Relaxed structures from a DFT study of the aqueous cleavage of the Si-O bond of Si(OH)-O at a corner of the cage Si4O6, whose other corners bear H (a cluster model of SiO2) by water; 3 further explicit waters

They can include metastable forms and fragments. Learned potentials proposed many of the starting structures.

The reactants' complex (12 H, 11 O and 4 Si atoms, singlet), relaxed in B3LYP-D4 in a continuum of water:
27
pbc="F F F"
O -0.933 0.184 2.378
Si -0.31 -0.814 1.311
O -0.355 -2.388 1.799
Si 0.256 -3.553 0.788
O 1.808 -3.061 0.467
Si 2.039 -1.539 -0.148
O 1.089 -1.48 -1.507
Si -0.522 -1.839 -1.351
O -0.558 -3.337 -0.642
O -1.072 -0.805 -0.171
O 1.285 -0.529 0.933
O 1.601 2.422 0.573
O -2.031 1.796 -0.862
O 0.508 2.136 -1.946
O -0.964 2.645 1.587
H -0.981 1.178 2.146
H 0.162 -4.903 1.322
H 3.434 -1.203 -0.389
H -1.27 -1.753 -2.596
H 1.292 2.36 -0.364
H 1.731 1.494 0.835
H -0.439 2.086 -1.684
H -1.963 0.837 -0.686
H 0.569 2.901 -2.537
H -2.888 1.929 -1.295
H -0.023 2.71 1.287
H -1.466 2.528 0.75

The products' complex (12 H, 11 O and 4 Si atoms, singlet), relaxed in B3LYP-D4 in a continuum of water:
27
pbc="F F F"
O -0.735 2.167 -1.058
Si -0.371 0.798 -0.28
O -1.544 0.505 0.836
Si -1.479 0.444 2.477
O -0.165 1.368 2.885
Si 1.282 0.914 2.211
O 1.495 -0.647 2.677
Si 0.391 -1.812 3.097
O -1.09 -1.083 2.94
O 0.505 -3.119 2.156
O 1.026 0.962 0.59
O 0.252 2.651 -3.534
O -0.284 -3.075 -0.363
O -0.254 -0.49 -1.258
O 0.221 -0.108 -3.811
H -0.363 2.372 -1.954
H -2.72 0.902 3.089
H 2.396 1.762 2.615
H 0.617 -2.22 4.484
H -0.329 3.171 -4.113
H 1.108 3.11 -3.554
H -1.204 -3.374 -0.431
H 0.208 -3.094 1.196
H -0.289 -2.15 -0.71
H -0.057 -0.381 -2.24
H 0.3 0.873 -3.852
H 1.084 -0.447 -4.096

An intermediate (12 H, 11 O and 4 Si atoms, singlet), relaxed in B3LYP-D4 in a continuum of water:
27
pbc="F F F"
O 1.123 -0.124 2.27
Si 0.504 0.461 0.854
O 2.044 1.212 0.422
Si 2.351 1.989 -0.968
O 1.976 0.908 -2.185
Si 0.488 0.194 -2.058
O -0.593 1.455 -2.012
Si -0.372 2.646 -0.867
O 1.182 3.172 -1.101
O -0.391 1.867 0.575
O 0.424 -0.487 -0.56
O -1.094 -0.294 1.457
O 0.457 -3.265 -0.185
O -3.142 -0.001 -0.197
O -1.014 -2.832 2.063
H 2.067 0.068 2.374
H 3.7 2.528 -1.108
H 0.213 -0.754 -3.131
H -1.359 3.714 -0.971
H -1.068 -1.265 1.744
H -1.872 -0.177 0.835
H 0.51 -2.305 -0.383
H 1.377 -3.548 -0.068
H -3.725 0.72 0.089
H -2.841 0.265 -1.081
H -0.434 -3.131 1.317
H -0.512 -3.014 2.873

An intermediate (12 H, 11 O and 4 Si atoms, singlet), relaxed in B3LYP-D4 in a continuum of water:
27
pbc="F F F"
O 1.073 0.741 -1.301
Si -0.489 0.488 -0.503
O -0.73 2.176 -0.436
Si -1.161 2.967 0.929
O -0.163 2.373 2.123
Si -0.171 0.737 2.413
O -1.759 0.364 2.701
Si -2.807 0.772 1.464
O -2.675 2.432 1.346
O -2.15 0.172 0.114
O 0.235 0.028 0.986
O 2.203 -1.938 0.879
O 0.849 -2.33 -3.094
O 2.603 -1.177 -1.573
O -0.799 -0.631 -1.714
H 1.55 1.507 -0.951
H -1.089 4.42 0.815
H 0.71 0.354 3.511
H -4.176 0.352 1.751
H 2.548 -1.6 -0.652
H 1.803 -2.815 0.993
H 0.168 -1.761 -2.655
H 0.605 -3.242 -2.875
H 2.054 -1.763 -2.193
H 1.977 -0.3 -1.469
H 1.466 -1.297 1.003
H -1.676 -1.03 -1.612

A reactant or product on its own (6 H, 8 O and 4 Si atoms, singlet), relaxed in B3LYP-D4 in a continuum of water:
18
pbc="F F F"
O 1.363 -1.69 1.638
Si -0.034 -2.112 0.913
O -1.253 -1.088 1.37
Si -1.868 0.203 0.559
O -1.907 -0.259 -1.031
Si -0.467 -0.73 -1.703
O 0.086 -1.933 -0.729
O 0.527 0.573 -1.518
Si 0.657 1.571 -0.216
O 1.826 1.052 0.798
O 0.984 3.091 -0.658
O -0.746 1.411 0.619
H 1.692 -0.778 1.49
H -0.341 -3.493 1.273
H -3.162 0.626 1.076
H -0.579 -1.142 -3.095
H 2.76 1.169 0.561
H 0.462 3.53 -1.347
